Relaxed structures from a DFT study of a free-standing (110) film of 8 cation layers cut from polar orthorhombic (Pca21) HfO2; polar axis c, with 3 NH3 taken up on each face per 36 Å² cell

They can include metastable forms, forms that only their symmetry keeps from distorting, and reference structures, such as a clean host or a free molecule. Many lattices were held, and may come from another functional. Learned potentials proposed many of the starting structures, and made any amorphous part.

A film (18 H, 16 Hf, 6 N and 32 O atoms), relaxed in r2SCAN+rVV10:
72
Lattice="5.0381 0 0 0 7.2419 0 0 0 33.7" pbc="T T F"
H 3.976 5.075 6.983
N 3.411 5.335 7.786
H 2.693 4.617 7.887
H 1.707 6.917 8.024
H 0.061 7.104 8.049
H 0.529 3.516 8.078
H 1.041 1.169 8.367
N 0.93 0.154 8.491
O 1.209 3.148 8.649
H 3.983 5.245 8.633
H 3.244 1.471 9.523
H 3.597 7.14 9.71
N 3.161 0.693 10.174
O 5 5.29 10.342
Hf 1.229 3.635 10.644
O 2.417 5.346 10.592
Hf 1.187 6.967 10.758
O 0.573 1.707 11.112
O 3.066 3.159 11.509
Hf 3.755 5.173 12.104
Hf 3.803 1.435 12.255
O 0.454 4.029 12.532
O 5.001 6.831 12.483
O 2.49 7.031 12.502
O 5.033 1.748 13.934
O 3.028 4.612 13.942
O 2.517 1.896 14.044
Hf 1.253 0.053 14.2
Hf 1.237 3.543 14.34
O 0.547 5.492 14.834
O 3.08 6.989 15.248
Hf 3.76 1.689 15.759
Hf 3.754 5.183 15.875
O 5.011 3.363 16.043
O 0.563 0.65 16.114
O 2.494 3.48 16.155
O 5.012 5.536 17.545
O 3.081 1.124 17.585
O 2.491 5.653 17.655
Hf 1.234 3.833 17.824
Hf 1.241 0.085 17.939
O 0.558 2.027 18.45
O 3.065 3.524 18.864
Hf 3.754 5.473 19.358
Hf 3.77 1.721 19.499
O 5.034 7.121 19.654
O 2.512 0.027 19.766
O 0.507 4.404 19.757
O 5.005 1.986 21.198
O 2.477 2.187 21.216
O 2.97 4.987 21.167
Hf 1.28 0.34 21.444
Hf 1.232 3.845 21.595
O 0.542 5.858 22.187
O 3.086 0.068 22.586
Hf 3.7 2.05 22.941
O 4.931 3.671 23.106
Hf 3.745 5.383 23.055
O 2.477 3.73 23.359
N 0.635 1.082 23.526
H 1.072 1.877 23.989
H 0.72 0.304 24.176
O 3.725 5.871 25.05
H 1.457 3.773 25.067
N 3.442 1.623 25.208
H 3.554 0.607 25.332
H 2.573 1.915 25.648
H 3.046 5.503 25.621
H 4.219 2.102 25.675
H 0.167 4.404 25.813
N 0.884 3.684 25.914
H 1.449 3.943 26.717

A film (18 H, 16 Hf, 6 N and 32 O atoms), relaxed in r2SCAN+rVV10:
72
Lattice="5.0381 0 0 0 7.2419 0 0 0 33.7" pbc="T T F"
H 3.953 5.065 6.993
N 3.388 5.324 7.796
H 2.671 4.604 7.899
H 1.691 6.905 8.035
H 0.51 3.505 8.089
H 0.046 7.092 8.059
H 1.025 1.158 8.377
N 0.914 0.143 8.5
H 3.962 5.235 8.643
O 1.19 3.137 8.66
H 3.226 1.461 9.533
H 3.579 7.131 9.721
N 3.143 0.684 10.184
O 4.982 5.28 10.352
O 2.398 5.336 10.602
Hf 1.211 3.625 10.655
Hf 1.169 6.957 10.768
O 0.555 1.697 11.123
O 3.049 3.15 11.518
Hf 3.737 5.164 12.113
Hf 3.785 1.426 12.265
O 0.436 4.021 12.542
O 4.982 6.821 12.493
O 2.471 7.022 12.512
O 5.014 1.74 13.944
O 3.01 4.604 13.951
O 2.499 1.887 14.052
Hf 1.235 0.045 14.21
Hf 1.219 3.535 14.35
O 0.53 5.484 14.844
O 3.063 6.982 15.256
Hf 3.742 1.682 15.767
Hf 3.735 5.175 15.884
O 0.548 0.645 16.123
O 4.992 3.356 16.053
O 2.475 3.471 16.163
O 3.064 1.114 17.594
O 4.995 5.533 17.552
O 2.473 5.645 17.662
Hf 1.215 3.826 17.833
Hf 1.222 0.078 17.949
O 0.54 2.019 18.461
O 3.049 3.516 18.867
Hf 3.737 5.465 19.364
Hf 3.748 1.715 19.504
O 5.013 7.119 19.665
O 2.492 0.019 19.776
O 0.49 4.394 19.761
O 4.977 1.992 21.214
O 2.451 2.17 21.221
O 2.948 4.978 21.163
Hf 1.252 0.332 21.45
Hf 1.211 3.838 21.609
O 0.505 5.84 22.167
O 3.043 0.055 22.62
Hf 3.678 2.043 22.949
Hf 3.721 5.372 23.064
O 4.926 3.666 23.168
O 2.468 3.724 23.337
N 0.595 1.064 23.533
H 1.086 1.826 23.995
H 0.635 0.275 24.174
O 3.789 5.941 25.037
H 0.735 3.754 25.062
N 3.363 1.621 25.21
H 3.337 0.599 25.331
H 2.548 2.079 25.635
H 4.187 1.945 25.709
H 4.37 5.49 25.654
H 1.953 4.398 25.895
N 1.219 3.694 25.96
H 0.591 3.972 26.707

A film (18 H, 16 Hf, 6 N and 32 O atoms), relaxed in r2SCAN+rVV10:
72
Lattice="5.0381 0 0 0 7.2419 0 0 0 33.7" pbc="T T F"
H 3.119 5.05 7.001
N 3.761 5.316 7.74
H 4.489 4.606 7.791
H 1.69 7.07 7.996
H 1.877 3.531 8.054
H 0.051 6.932 8.067
H 0.836 1.173 8.369
N 0.863 0.152 8.492
H 3.288 5.259 8.645
O 1.292 3.078 8.667
H 3.168 1.505 9.531
H 3.624 7.197 9.709
N 3.131 0.715 10.171
O 5.004 5.296 10.37
O 2.426 5.353 10.536
Hf 1.219 3.647 10.64
Hf 1.177 6.975 10.755
O 0.54 1.722 11.081
O 3.041 3.18 11.537
Hf 3.747 5.181 12.095
Hf 3.789 1.445 12.254
O 0.444 4.038 12.541
O 4.988 6.849 12.482
O 2.476 7.027 12.491
O 5.027 1.757 13.93
O 3.024 4.625 13.943
O 2.511 1.899 14.04
Hf 1.245 0.06 14.201
Hf 1.234 3.552 14.34
O 0.544 5.501 14.836
O 3.076 6.998 15.244
Hf 3.756 1.697 15.756
Hf 3.75 5.19 15.872
O 5.008 3.371 16.042
O 0.56 0.66 16.112
O 2.493 3.484 16.153
O 5.011 5.546 17.542
O 3.079 1.128 17.583
O 2.489 5.659 17.651
Hf 1.23 3.839 17.822
Hf 1.238 0.091 17.938
O 0.556 2.032 18.449
O 3.064 3.529 18.857
Hf 3.753 5.478 19.354
Hf 3.764 1.728 19.494
O 5.029 7.132 19.654
O 2.508 0.032 19.765
O 0.506 4.406 19.751
O 4.995 2.004 21.204
O 2.469 2.182 21.212
O 2.965 4.991 21.154
Hf 1.27 0.344 21.44
Hf 1.228 3.85 21.599
O 0.522 5.851 22.156
O 3.06 0.067 22.611
Hf 3.696 2.056 22.939
Hf 3.739 5.383 23.054
O 4.945 3.677 23.158
O 2.486 3.736 23.327
N 0.612 1.074 23.524
H 1.105 1.836 23.986
H 0.65 0.285 24.164
O 3.814 5.952 25.027
H 0.768 3.769 25.054
N 3.382 1.635 25.201
H 3.354 0.614 25.323
H 2.57 2.096 25.627
H 4.397 5.499 25.641
H 4.209 1.958 25.698
H 1.976 4.418 25.899
N 1.245 3.711 25.957
H 0.609 3.982 26.699
